Relaxed structures: MgBr2 on HfS3

In the stack, the two sheets are strained by up to about 3% to share a cell.

The stack (Br22Hf16Mg11S48), relaxed in r2SCAN+rVV10:
97
Lattice="10.1668 0 0 0.3595 14.0705 0 0 0 26.3721" pbc="T T F"
S 2.22 0.899 6.975
S 4.292 0.863 6.981
S 7.303 0.899 6.975
S 9.375 0.863 6.98
S 2.31 4.417 6.975
S 4.382 4.381 6.98
S 7.393 4.417 6.975
S 9.465 4.381 6.98
S 2.4 7.935 6.975
S 4.472 7.898 6.98
S 7.482 7.935 6.975
S 9.555 7.898 6.98
S 4.562 11.416 6.98
S 9.644 11.416 6.98
S 2.489 11.452 6.975
S 7.572 11.452 6.975
Hf 3.299 2.64 8.55
Hf 8.382 2.639 8.551
Hf 3.389 6.157 8.55
Hf 8.472 6.157 8.551
Hf 3.479 9.675 8.55
Hf 8.562 9.675 8.551
Hf 3.569 13.192 8.551
Hf 8.652 13.192 8.551
S 0.757 2.641 9.445
S 5.84 2.64 9.448
S 0.849 6.158 9.444
S 5.931 6.159 9.449
S 0.939 9.676 9.444
S 1.026 13.195 9.444
S 6.11 13.192 9.45
S 6.021 9.676 9.451
S 3.255 0.879 10.42
S 8.337 0.878 10.422
S 3.346 4.397 10.422
S 8.429 4.395 10.421
S 3.438 7.914 10.422
S 8.519 7.914 10.42
S 3.526 11.431 10.421
S 8.608 11.432 10.422
Hf 0.708 0.882 11.315
Hf 5.792 0.877 11.32
Hf 0.805 4.398 11.315
Hf 5.885 4.396 11.318
Hf 0.901 7.914 11.313
Hf 5.98 7.914 11.322
Hf 0.983 11.434 11.313
Hf 6.066 11.43 11.323
S 1.797 2.622 12.88
S 6.878 2.609 12.882
S 4.805 2.662 12.897
S 9.892 2.658 12.896
S 1.875 6.139 12.909
S 6.969 6.128 12.891
S 4.897 6.18 12.895
S 9.97 6.176 12.863
S 1.969 9.665 12.896
S 4.983 9.689 12.896
S 7.055 9.654 12.907
S 10.063 9.684 12.864
S 2.071 13.182 12.868
S 5.072 13.206 12.898
S 7.144 13.171 12.898
S 10.166 13.203 12.9
Br 4.647 1.015 16.372
Br 0.976 2.295 16.394
Br 7.485 3.59 16.383
Br 3.816 4.851 16.37
Br 10.32 6.136 16.399
Br 6.652 7.429 16.373
Br 2.994 8.689 16.374
Br 9.494 9.978 16.39
Br 5.826 11.255 16.371
Br 2.163 12.526 16.387
Br 8.668 13.821 16.381
Mg 0.303 0.172 17.872
Mg 6.819 1.446 17.879
Mg 3.156 2.712 17.864
Mg 9.636 3.998 17.882
Mg 5.987 5.303 17.866
Mg 2.317 6.566 17.863
Mg 8.817 7.856 17.879
Mg 5.143 9.111 17.881
Mg 1.504 10.406 17.869
Mg 7.999 11.673 17.86
Mg 4.315 12.963 17.878
Br 5.321 3.156 19.349
Br 2.476 0.595 19.357
Br 8.981 1.872 19.365
Br 1.655 4.43 19.353
Br 8.152 5.717 19.355
Br 4.488 6.988 19.357
Br 0.829 8.275 19.355
Br 7.323 9.55 19.356
Br 3.666 10.827 19.359
Br 10.167 12.109 19.354
Br 6.502 13.383 19.352
